Relaxed structures: I-42d CdGeAs2(100) on P6322 CaTa4O11(11-20)

2 cells of CdGeAs2(100) on 1 of CaTa4O11(11-20), with [001] along [1-100]; the film is strained by +3.0% and −4.6% in the plane and +1.2% along its normal. The learned potential PET-MAD placed the film on the substrate, for up to three pairs of terminations. DFT then relaxed up to 6 Å on each side of the interface, with the rest of the substrate held and the rest of the film rigid, and the same atoms of each slab alone.

The interface (As64Ca12Cd32Ge32O132Ta48), relaxed in r2SCAN+rVV10:
320
Lattice="10.7429 0 0 0 12.2757 0 0 0 57.6" pbc="T T F"
O 5.37 0.006 7
O 3.036 1.627 7.092
O 7.697 10.645 7.097
O 7.832 1.821 7.563
O 2.901 10.46 7.554
Ta 3.602 0.031 7.697
Ta 7.137 12.245 7.699
O 10.485 1.807 7.819
O 0.252 10.463 7.818
O 4.649 6.042 8.19
O 6.097 6.24 8.19
Ta 10.742 12.272 8.328
Ca 1.851 3.229 8.558
O 1.816 5.648 8.623
O 8.926 6.63 8.622
Ca 8.885 9.044 8.56
O 1.81 0.277 8.772
Ta 8.912 2.917 8.778
Ta 1.831 9.356 8.774
O 8.928 11.999 8.776
O 10.365 4.225 8.931
O 0.378 8.052 8.933
O 7.659 4.176 9.402
O 3.086 8.096 9.394
O 4.067 0.08 9.54
Ta 0.002 6.137 9.509
O 6.657 12.199 9.533
Ta 3.465 6.107 9.728
Ta 7.286 6.167 9.728
O 3.392 4.188 10.195
O 7.35 8.088 10.196
O 8.831 1.957 10.343
O 1.916 10.316 10.34
O 0.001 12.274 10.312
O 5.372 6.136 10.486
Ta 2.008 0.11 10.776
O 2.268 1.956 10.763
O 8.469 10.322 10.767
Ta 8.736 12.165 10.779
O 9.465 6.08 10.995
O 1.272 6.192 10.998
Ta 5.371 0 11.061
O 5.07 1.913 11.236
O 5.671 10.361 11.238
O 7.213 5.664 11.743
O 3.528 6.615 11.741
O 7.167 0.5 11.795
Ta 3.614 3.138 11.831
Ta 7.125 9.136 11.831
O 3.574 11.776 11.797
Ca 7.158 3.138 11.903
Ca 3.582 9.139 11.904
O 1.324 0.019 12.545
O 5.093 4.186 12.474
O 5.646 8.091 12.475
O 9.418 12.26 12.547
Ta 5.371 6.138 12.662
O 2.318 4.222 12.792
O 8.425 8.054 12.792
Ta 1.932 6.138 12.907
Ta 8.811 6.138 12.907
O 8.717 4.222 13.299
O 0 6.138 13.328
O 2.026 8.054 13.299
O 5.371 0 13.357
O 3.346 1.916 13.385
O 7.397 10.359 13.385
Ta 3.439 0 13.777
Ta 7.303 0 13.777
O 7.69 1.916 13.893
O 3.053 10.359 13.893
Ta 0 0 14.023
O 4.041 6.138 14.125
O 6.702 6.138 14.125
O 10.45 1.916 14.3
O 0.293 10.359 14.3
O 1.79 0.428 14.893
Ca 1.79 3.069 14.893
Ta 8.952 3.069 14.893
O 1.79 5.71 14.893
O 8.952 6.566 14.893
Ta 1.79 9.207 14.893
Ca 8.952 9.207 14.893
O 8.952 11.848 14.893
O 10.45 4.222 15.486
O 0.293 8.054 15.486
O 4.041 0 15.661
O 6.702 0 15.661
Ta 0 6.138 15.763
O 7.69 4.222 15.893
O 3.053 8.054 15.893
Ta 3.439 6.138 16.008
Ta 7.303 6.138 16.008
O 3.346 4.222 16.401
O 5.371 6.138 16.429
O 7.397 8.054 16.401
O 0 0 16.458
O 8.717 1.916 16.487
O 2.026 10.359 16.487
Ta 1.932 0 16.879
Ta 8.811 0 16.879
O 2.318 1.916 16.994
O 8.425 10.359 16.994
Ta 5.371 0 17.124
O 1.33 6.138 17.226
O 9.413 6.138 17.226
O 5.079 1.916 17.401
O 5.664 10.359 17.401
O 7.162 0.428 17.994
Ta 3.581 3.069 17.994
Ca 7.162 3.069 17.994
O 7.162 5.71 17.994
O 3.581 6.566 17.994
Ca 3.581 9.207 17.994
Ta 7.162 9.207 17.994
O 3.581 11.848 17.994
O 5.079 4.222 18.587
O 5.664 8.054 18.587
O 1.33 0 18.762
O 9.413 0 18.762
Ta 5.371 6.138 18.864
O 2.318 4.222 18.995
O 8.425 8.054 18.995
Ta 1.932 6.138 19.11
Ta 8.811 6.138 19.11
O 8.717 4.222 19.502
O 0 6.138 19.53
O 2.026 8.054 19.502
O 5.371 0 19.559
O 3.346 1.916 19.588
O 7.397 10.359 19.588
Ta 3.439 0 19.98
Ta 7.303 0 19.98
O 7.672 1.932 20.079
O 3.07 10.344 20.079
O 4.048 6.148 20.303
O 6.713 6.135 20.317
Ta 10.709 12.264 20.314
O 10.445 1.941 20.452
O 0.326 10.348 20.488
O 1.788 0.461 21.052
Ca 1.77 3.022 21.065
Ta 8.972 3.018 21.102
O 1.793 5.714 21.073
O 8.945 6.584 21.07
Ta 1.815 9.226 21.119
Ca 8.998 9.319 21.072
O 8.922 11.841 21.137
O 10.431 4.243 21.669
O 0.304 8.068 21.661
O 6.55 12.214 21.742
Ta 0.002 6.149 21.943
O 3.954 12.245 21.907
O 7.646 4.217 22.116
O 3.082 8.049 22.128
Ta 3.418 6.146 22.16
Ta 7.358 6.077 22.194
O 3.387 4.202 22.468
O 7.409 8.136 22.48
O 5.398 6.144 22.588
O 0.072 12.252 22.574
O 8.768 1.94 22.679
O 2.088 10.345 22.718
Ta 2.012 0.021 23.083
O 2.338 1.974 23.097
Ta 5.478 0.042 23.31
O 9.335 6.179 23.347
Ta 8.947 0.088 23.421
O 1.278 6.152 23.406
O 8.511 10.424 23.481
O 5.05 1.956 23.611
O 5.801 10.452 23.845
Ta 3.556 3.159 24.1
O 3.565 6.345 24.14
Ta 7.242 9.079 24.071
O 7.114 0.547 24.193
Ca 7.145 2.93 24.204
O 7.15 5.834 24.243
Ca 3.673 9.379 24.235
O 3.763 11.942 24.383
O 5.612 8.053 24.599
Ta 5.335 6.129 24.814
O 1.455 0.209 24.892
O 5.104 4.217 24.885
O 9.62 0.415 25.006
O 2.375 4.27 25.126
O 8.303 8.052 25.241
O 8.798 4.128 25.343
Ta 8.924 5.903 25.273
Ta 1.867 6.145 25.359
Ge 2.947 0.952 25.659
O 0 6.306 25.724
O 2.608 7.866 25.814
Cd 9.611 1.214 27.044
Ge 4.092 7.132 27.022
Cd 9.348 8.092 27.379
As 5.154 2.219 27.742
As 0.222 3.29 27.712
As 5.488 9.043 27.728
As 7.854 5.909 27.889
As 0.392 9.767 27.876
As 3.405 0.477 27.958
As 2.401 5.719 27.99
As 7.841 11.846 28.035
Cd 1.324 1.535 29.348
Cd 4.216 4.242 29.256
Ge 9.413 4.281 29.252
Ge 6.679 7.657 29.337
Ge 6.699 1.269 29.379
Cd 1.144 7.634 29.352
Cd 4.114 10.542 29.401
Ge 9.479 10.642 29.408
As 7.995 2.892 30.667
As 8.103 9.081 30.722
As 10.624 5.76 30.848
As 5.374 6.176 30.805
As 0.045 12.043 30.899
As 5.376 0.014 30.959
As 2.649 9.047 31.03
As 2.738 2.971 31.078
Ge 4.03 1.403 32.37
Cd 9.406 1.419 32.385
Ge 1.345 4.476 32.371
Cd 6.719 4.461 32.383
Ge 4.03 7.54 32.37
Cd 9.406 7.557 32.385
Ge 1.345 10.614 32.371
Cd 6.719 10.599 32.383
As 2.689 6.009 33.701
As 2.689 12.146 33.701
As 5.356 2.759 33.889
As 0.023 3.12 33.89
As 5.356 8.896 33.889
As 0.023 9.258 33.89
As 8.06 6.009 34.056
As 8.06 12.147 34.056
Cd 1.347 1.392 35.398
Ge 6.716 1.407 35.386
Cd 4.035 4.488 35.399
Ge 9.402 4.471 35.385
Cd 1.347 7.53 35.398
Ge 6.716 7.545 35.386
Cd 4.035 10.626 35.399
Ge 9.402 10.609 35.385
As 8.061 2.94 36.716
As 8.061 9.077 36.716
As 5.394 0.052 36.905
As 10.728 5.828 36.903
As 5.394 6.189 36.905
As 10.728 11.965 36.903
As 2.688 2.94 37.071
As 2.688 9.078 37.071
Ge 4.03 1.403 38.399
Cd 9.406 1.419 38.414
Ge 1.345 4.476 38.4
Cd 6.719 4.461 38.412
Ge 4.03 7.54 38.399
Cd 9.406 7.557 38.414
Ge 1.345 10.614 38.4
Cd 6.719 10.599 38.412
As 2.689 6.009 39.73
As 2.689 12.146 39.73
As 5.356 2.759 39.917
As 0.023 3.12 39.919
As 5.356 8.896 39.917
As 0.023 9.258 39.919
As 8.06 6.009 40.085
As 8.06 12.147 40.085
Cd 1.347 1.392 41.427
Ge 6.716 1.407 41.415
Cd 4.035 4.488 41.428
Ge 9.402 4.471 41.414
Cd 1.347 7.53 41.427
Ge 6.716 7.545 41.415
Cd 4.035 10.626 41.428
Ge 9.402 10.609 41.414
As 8.061 2.94 42.745
As 8.061 9.077 42.745
As 5.394 0.052 42.934
As 10.728 5.828 42.932
As 5.394 6.189 42.934
As 10.728 11.965 42.932
As 2.688 2.94 43.1
As 2.688 9.078 43.1
Ge 4.03 1.403 44.428
Cd 9.406 1.419 44.443
Ge 1.345 4.476 44.429
Cd 6.719 4.461 44.441
Ge 4.03 7.54 44.428
Cd 9.406 7.557 44.443
Ge 1.345 10.614 44.429
Cd 6.719 10.599 44.441
As 2.684 6.029 45.785
As 2.684 12.167 45.785
As 0.025 3.074 45.858
As 0.025 9.212 45.858
As 5.385 2.751 46.001
As 5.385 8.889 46.001
As 8.078 5.997 46.092
As 8.078 12.135 46.092
Ge 9.445 4.417 47.338
Ge 9.445 10.555 47.338
Ge 6.74 1.331 47.522
Cd 1.446 1.536 47.499
Cd 4.181 4.653 47.479
Ge 6.74 7.469 47.522
Cd 1.446 7.674 47.499
Cd 4.181 10.791 47.479
As 8.422 2.706 48.822
As 0.363 5.429 48.846
As 8.422 8.844 48.822
As 0.363 11.567 48.846
As 5.196 0.36 49.136
As 2.067 3.611 49.076
As 5.196 6.498 49.136
As 2.067 9.749 49.076
Cd 6.765 4.553 49.359
Cd 6.765 10.691 49.359
Ge 0.225 3.705 50.611
Ge 0.225 9.843 50.611
